Relaxed structures: Sc3SiC

In Sc3SiC, one Si atom in 7 was replaced by Al, Ge or As. All runs used one cell of 35 atoms, in which the atoms and the lattice relaxed.

Al substituting for Si in Sc3SiC (Pm-3m), 1 in 7, relaxed in r2SCAN:
{"group": "R-3", "cell": {"a": 16.575, "c": 7.672}, "sites": [["Al", "3a", 0, 0, 0], ["C", "3b", 0, 0, 0.5], ["C", "18f", 0.0477, 0.2385, 0.1668], ["Sc", "9e", 0, 0.5, 0], ["Sc", "18f", 0.0241, 0.6196, 0.3323], ["Sc", "18f", 0.0242, 0.1196, 0.3344], ["Sc", "18f", 0.072, 0.8564, 0.9994], ["Si", "18f", 0.0476, 0.2382, 0.6667]]}

Al substituting for Si in Sc3SiC (Pm-3m), 1 in 7, relaxed in PBEsol:
{"group": "R-3", "cell": {"a": 16.434, "c": 7.607}, "sites": [["Al", "3a", 0, 0, 0], ["C", "3b", 0, 0, 0.5], ["C", "18f", 0.0477, 0.2384, 0.1667], ["Sc", "9e", 0, 0.5, 0], ["Sc", "18f", 0.0241, 0.6196, 0.3321], ["Sc", "18f", 0.0243, 0.1198, 0.3349], ["Sc", "18f", 0.0722, 0.8562, 0.9993], ["Si", "18f", 0.0476, 0.238, 0.6669]]}

Al substituting for Si in Sc3SiC (Pm-3m), 1 in 7, relaxed in HSE06:
{"group": "R-3", "cell": {"a": 16.545, "c": 7.658}, "sites": [["Al", "3a", 0, 0, 0], ["C", "3b", 0, 0, 0.5], ["C", "18f", 0.0477, 0.2386, 0.1669], ["Sc", "9e", 0, 0.5, 0], ["Sc", "18f", 0.0241, 0.6195, 0.3323], ["Sc", "18f", 0.0242, 0.1197, 0.3344], ["Sc", "18f", 0.072, 0.8564, 0.9994], ["Si", "18f", 0.0477, 0.2382, 0.6667]]}

Ge substituting for Si in Sc3SiC (Pm-3m), 1 in 7, relaxed in r2SCAN:
{"group": "R-3", "cell": {"a": 16.54, "c": 7.657}, "sites": [["C", "3b", 0, 0, 0.5], ["C", "18f", 0.0476, 0.2381, 0.1667], ["Ge", "3a", 0, 0, 0], ["Sc", "9e", 0, 0.5, 0], ["Sc", "18f", 0.024, 0.6192, 0.3329], ["Sc", "18f", 0.0241, 0.1195, 0.3343], ["Sc", "18f", 0.0719, 0.8567, 0.9996], ["Si", "18f", 0.0476, 0.238, 0.6669]]}

Ge substituting for Si in Sc3SiC (Pm-3m), 1 in 7, relaxed in PBEsol:
{"group": "R-3", "cell": {"a": 16.399, "c": 7.591}, "sites": [["C", "3b", 0, 0, 0.5], ["C", "18f", 0.0476, 0.2381, 0.1666], ["Ge", "3a", 0, 0, 0], ["Sc", "9e", 0, 0.5, 0], ["Sc", "18f", 0.0239, 0.6192, 0.3329], ["Sc", "18f", 0.0241, 0.1195, 0.3343], ["Sc", "18f", 0.0718, 0.8567, 0.9996], ["Si", "18f", 0.0476, 0.238, 0.6669]]}

Ge substituting for Si in Sc3SiC (Pm-3m), 1 in 7, relaxed in HSE06:
{"group": "R-3", "cell": {"a": 16.51, "c": 7.642}, "sites": [["C", "3b", 0, 0, 0.5], ["C", "18f", 0.0476, 0.2381, 0.1667], ["Ge", "3a", 0, 0, 0], ["Sc", "9e", 0, 0.5, 0], ["Sc", "18f", 0.024, 0.6192, 0.3329], ["Sc", "18f", 0.0242, 0.1195, 0.3344], ["Sc", "18f", 0.0719, 0.8567, 0.9995], ["Si", "18f", 0.0476, 0.238, 0.6669]]}

As substituting for Si in Sc3SiC (Pm-3m), 1 in 7, relaxed in r2SCAN:
{"group": "R-3", "cell": {"a": 16.532, "c": 7.654}, "sites": [["As", "3a", 0, 0, 0], ["C", "3b", 0, 0, 0.5], ["C", "18f", 0.0476, 0.2378, 0.1665], ["Sc", "9e", 0, 0.5, 0], ["Sc", "18f", 0.0242, 0.6194, 0.3321], ["Sc", "18f", 0.0246, 0.1201, 0.3357], ["Sc", "18f", 0.0725, 0.856, 0.9989], ["Si", "18f", 0.0476, 0.2378, 0.6671]]}

As substituting for Si in Sc3SiC (Pm-3m), 1 in 7, relaxed in PBEsol:
{"group": "R-3", "cell": {"a": 16.388, "c": 7.588}, "sites": [["As", "3a", 0, 0, 0], ["C", "3b", 0, 0, 0.5], ["C", "18f", 0.0476, 0.2378, 0.1665], ["Sc", "9e", 0, 0.5, 0], ["Sc", "18f", 0.0241, 0.6194, 0.3324], ["Sc", "18f", 0.0244, 0.1199, 0.3353], ["Sc", "18f", 0.0723, 0.8562, 0.9993], ["Si", "18f", 0.0476, 0.2379, 0.667]]}

As substituting for Si in Sc3SiC (Pm-3m), 1 in 7, relaxed in HSE06:
{"group": "R-3", "cell": {"a": 16.5, "c": 7.64}, "sites": [["As", "3a", 0, 0, 0], ["C", "3b", 0, 0, 0.5], ["C", "18f", 0.0476, 0.2378, 0.1665], ["Sc", "9e", 0, 0.5, 0], ["Sc", "18f", 0.0242, 0.6194, 0.332], ["Sc", "18f", 0.0247, 0.1202, 0.3357], ["Sc", "18f", 0.0725, 0.856, 0.9988], ["Si", "18f", 0.0476, 0.2377, 0.6671]]}
